Relaxed structures: R-3m RbDyS2(10-14) on Pnma BaI2(001)

4 cells of RbDyS2(10-14) on 3 of BaI2(001), with [20-2-1] along [100]; the film is strained by −0.3% and −1.9% in the plane and +0.6% along its normal. The learned potential PET-MAD placed the film on the substrate, for up to three pairs of terminations. DFT then relaxed up to 6 Å on each side of the interface, with the rest of the substrate held and the rest of the film rigid, and the same atoms of each slab alone.

The interface (24 Ba, 28 Dy, 48 I, 28 Rb and 56 S atoms), relaxed in r2SCAN+rVV10:
184
Lattice="0 8.8954 0 -15.8553 0 0 0 0 56" pbc="T T F"
I -11.901 8.767 7.566
I -6.616 8.767 7.566
I -1.331 8.767 7.566
I -14.539 3.152 8.374
I -9.254 3.152 8.374
I -3.969 3.152 8.374
Ba -14.544 6.72 8.424
Ba -9.259 6.72 8.424
Ba -3.974 6.72 8.424
I -11.901 5.596 10.231
I -6.616 5.596 10.231
I -1.331 5.596 10.231
Ba -11.904 2.142 10.527
Ba -6.619 2.142 10.527
Ba -1.334 2.142 10.527
I -14.537 8.65 11.272
I -9.252 8.65 11.272
I -3.967 8.65 11.272
I -14.534 4.21 12.966
I -9.249 4.21 12.966
I -3.964 4.21 12.966
Ba -11.891 6.655 13.482
Ba -6.606 6.655 13.482
Ba -1.321 6.655 13.482
I -11.891 1.275 14.014
I -6.606 1.275 14.014
I -1.321 1.275 14.014
I -14.534 7.62 15.51
I -9.249 7.62 15.51
I -3.964 7.62 15.51
Ba -14.534 2.24 16.043
Ba -9.249 2.24 16.043
Ba -3.964 2.24 16.043
I -11.891 4.686 16.559
I -6.606 4.686 16.559
I -1.321 4.686 16.559
I -11.891 0.238 18.314
I -6.606 0.238 18.314
I -1.321 0.238 18.314
Ba -14.534 6.688 18.83
Ba -9.249 6.688 18.83
Ba -3.964 6.688 18.83
I -14.534 3.173 19.363
I -9.249 3.173 19.363
I -3.964 3.173 19.363
I -11.891 5.723 20.858
I -6.606 5.723 20.858
I -1.321 5.723 20.858
Ba -11.891 2.208 21.391
Ba -6.606 2.208 21.391
Ba -1.321 2.208 21.391
I -14.534 8.657 21.907
I -9.249 8.657 21.907
I -3.964 8.657 21.907
I -14.52 4.235 23.557
I -9.258 4.235 23.556
I -3.961 4.266 23.75
Ba -11.888 6.668 24.151
Ba -6.6 6.676 24.238
Ba -1.322 6.676 24.238
I -11.889 1.203 24.624
I -6.518 1.214 24.724
I -1.403 1.214 24.724
I -14.45 7.639 26.416
I -9.325 7.639 26.415
Ba -14.499 2.247 26.523
Ba -9.277 2.247 26.522
I -3.962 7.565 26.549
Ba -3.96 2.234 26.894
I -11.887 4.523 27.049
I -6.818 4.549 27.098
I -1.102 4.55 27.097
Rb -11.885 7.976 29.215
S -13.931 1.966 29.593
S -9.835 1.966 29.593
S -5.836 1.938 29.696
S -2.073 1.938 29.696
Rb -7.816 8.054 29.659
Rb -0.094 8.053 29.661
Dy -11.883 3.747 30.148
Rb -3.954 8.104 30.056
Dy -7.844 3.75 30.226
Dy -0.066 3.749 30.227
S -13.905 5.577 30.369
S -9.861 5.577 30.368
Dy -3.955 3.711 30.502
S -5.87 5.584 30.506
S -2.039 5.584 30.507
S -11.883 3.64 32.847
Rb -13.845 1.022 32.919
Rb -9.92 1.022 32.92
S -15.847 3.638 32.9
S -7.918 3.639 32.899
Rb -5.965 1.037 33.058
Rb -1.945 1.037 33.059
S -3.955 3.633 33.076
Dy -13.853 5.56 33.099
Dy -9.912 5.56 33.099
Dy -5.962 5.579 33.187
Dy -1.948 5.579 33.188
S -15.836 7.415 33.344
S -11.883 7.399 33.342
S -7.929 7.415 33.343
S -3.955 7.42 33.376
S -13.865 5.494 35.889
S -9.901 5.494 35.889
S -5.937 5.494 35.889
S -1.973 5.494 35.889
Rb -15.847 2.918 36.122
Rb -11.883 2.918 36.122
Rb -7.919 2.918 36.122
Rb -3.955 2.918 36.122
Dy -15.847 7.366 36.123
Dy -11.883 7.366 36.123
Dy -7.919 7.366 36.123
Dy -3.955 7.366 36.123
S -13.865 0.343 36.355
S -9.901 0.343 36.355
S -5.937 0.343 36.355
S -1.973 0.343 36.355
S -15.846 7.317 38.89
S -11.883 7.317 38.89
S -7.919 7.317 38.89
S -3.955 7.317 38.89
Dy -13.865 0.294 39.123
Dy -9.901 0.294 39.123
Dy -5.937 0.294 39.123
Dy -1.973 0.294 39.123
Rb -13.865 4.742 39.123
Rb -9.901 4.742 39.123
Rb -5.937 4.742 39.123
Rb -1.973 4.742 39.123
S -15.846 2.166 39.356
S -11.883 2.166 39.356
S -7.919 2.166 39.356
S -3.955 2.166 39.356
S -13.865 0.245 41.89
S -9.901 0.245 41.89
S -5.937 0.245 41.89
S -1.973 0.245 41.89
Dy -15.847 2.118 42.123
Dy -11.883 2.118 42.123
Dy -7.919 2.118 42.123
Dy -3.955 2.118 42.123
Rb -15.847 6.565 42.123
Rb -11.883 6.565 42.123
Rb -7.919 6.565 42.123
Rb -3.955 6.565 42.123
S -13.865 3.99 42.356
S -9.901 3.99 42.356
S -5.937 3.99 42.356
S -1.973 3.99 42.356
S -15.846 2.076 44.922
S -11.883 2.076 44.922
S -7.919 2.076 44.922
S -3.955 2.076 44.922
Dy -13.865 3.922 45.141
Dy -9.901 3.922 45.141
Dy -5.937 3.922 45.141
Dy -1.973 3.922 45.141
Rb -13.862 8.445 45.151
Rb -9.898 8.445 45.151
Rb -5.934 8.445 45.151
Rb -1.97 8.445 45.151
S -15.845 5.841 45.251
S -11.882 5.841 45.251
S -7.918 5.841 45.251
S -3.954 5.841 45.251
S -13.863 4.011 47.909
S -9.899 4.011 47.909
S -5.935 4.011 47.909
S -1.972 4.011 47.909
Dy -15.846 5.928 47.899
Dy -11.882 5.928 47.899
Dy -7.918 5.928 47.899
Dy -3.955 5.928 47.899
S -13.862 7.667 48.345
S -9.898 7.667 48.345
S -5.934 7.667 48.345
S -1.971 7.667 48.345
Rb -15.84 1.418 48.398
Rb -11.876 1.418 48.398
Rb -7.912 1.418 48.398
Rb -3.949 1.418 48.398

The strained slab of R-3m RbDyS2(10-14) alone (28 Dy, 28 Rb and 56 S atoms), relaxed in r2SCAN+rVV10:
112
Lattice="0 8.8954 0 -15.8553 0 0 0 0 32" pbc="T T F"
Rb -15.845 8.086 6.729
Rb -11.882 8.088 6.737
Rb -7.918 8.087 6.741
Rb -3.954 8.087 6.73
S -13.865 1.846 6.8
S -9.901 1.847 6.8
S -5.937 1.847 6.8
S -1.973 1.846 6.8
S -13.865 5.495 7.237
S -9.901 5.495 7.238
S -5.937 5.495 7.238
S -1.973 5.495 7.237
Dy -15.848 3.585 7.254
Dy -11.884 3.585 7.254
Dy -7.92 3.585 7.254
Dy -3.956 3.585 7.254
S -15.848 3.665 9.88
S -11.884 3.665 9.88
S -7.92 3.665 9.88
S -3.956 3.665 9.88
Rb -13.867 1.056 9.995
Rb -9.903 1.055 9.993
Rb -5.937 1.056 9.993
Rb -1.973 1.056 9.993
Dy -13.866 5.582 9.999
Dy -9.902 5.581 10
Dy -5.938 5.582 10
Dy -1.974 5.582 9.999
S -15.848 7.421 10.213
S -11.884 7.421 10.213
S -7.92 7.421 10.213
S -3.956 7.422 10.213
S -13.866 5.504 12.773
S -9.902 5.504 12.773
S -5.938 5.504 12.773
S -1.974 5.504 12.773
Rb -15.848 2.929 13.005
Rb -11.884 2.929 13.005
Rb -7.92 2.929 13.005
Rb -3.957 2.929 13.005
Dy -15.848 7.377 13.006
Dy -11.884 7.377 13.006
Dy -7.92 7.377 13.006
Dy -3.957 7.377 13.006
S -13.866 0.353 13.239
S -9.902 0.353 13.239
S -5.938 0.353 13.239
S -1.974 0.353 13.239
S -15.848 7.328 15.773
S -11.884 7.328 15.773
S -7.92 7.328 15.773
S -3.956 7.328 15.773
Dy -13.866 0.305 16.006
Dy -9.902 0.305 16.006
Dy -5.938 0.305 16.006
Dy -1.975 0.305 16.006
Rb -13.866 4.752 16.006
Rb -9.902 4.752 16.006
Rb -5.939 4.752 16.006
Rb -1.975 4.752 16.006
S -15.848 2.177 16.239
S -11.884 2.177 16.239
S -7.92 2.177 16.239
S -3.956 2.177 16.239
S -13.866 0.256 18.773
S -9.902 0.256 18.773
S -5.938 0.256 18.773
S -1.974 0.256 18.773
Dy -15.848 2.128 19.006
Dy -11.884 2.128 19.006
Dy -7.92 2.128 19.006
Dy -3.957 2.128 19.006
Rb -15.848 6.576 19.006
Rb -11.884 6.576 19.006
Rb -7.92 6.576 19.006
Rb -3.957 6.576 19.006
S -13.866 4 19.239
S -9.902 4 19.239
S -5.938 4 19.239
S -1.974 4 19.239
S -15.848 2.087 21.805
S -11.884 2.087 21.805
S -7.92 2.087 21.805
S -3.956 2.087 21.805
Dy -13.866 3.933 22.024
Dy -9.902 3.933 22.024
Dy -5.939 3.933 22.024
Dy -1.975 3.933 22.024
Rb -13.863 8.455 22.035
Rb -9.899 8.455 22.035
Rb -5.936 8.455 22.035
Rb -1.972 8.455 22.035
S -15.847 5.851 22.134
S -11.883 5.851 22.134
S -7.919 5.851 22.134
S -3.955 5.851 22.134
S -13.864 4.021 24.792
S -9.901 4.021 24.792
S -5.937 4.021 24.792
S -1.973 4.021 24.792
Dy -15.848 5.938 24.782
Dy -11.884 5.938 24.782
Dy -7.92 5.938 24.782
Dy -3.956 5.938 24.782
S -13.864 7.678 25.228
S -9.9 7.678 25.228
S -5.936 7.678 25.228
S -1.972 7.678 25.228
Rb -15.842 1.428 25.281
Rb -11.878 1.428 25.281
Rb -7.914 1.428 25.281
Rb -3.95 1.428 25.281
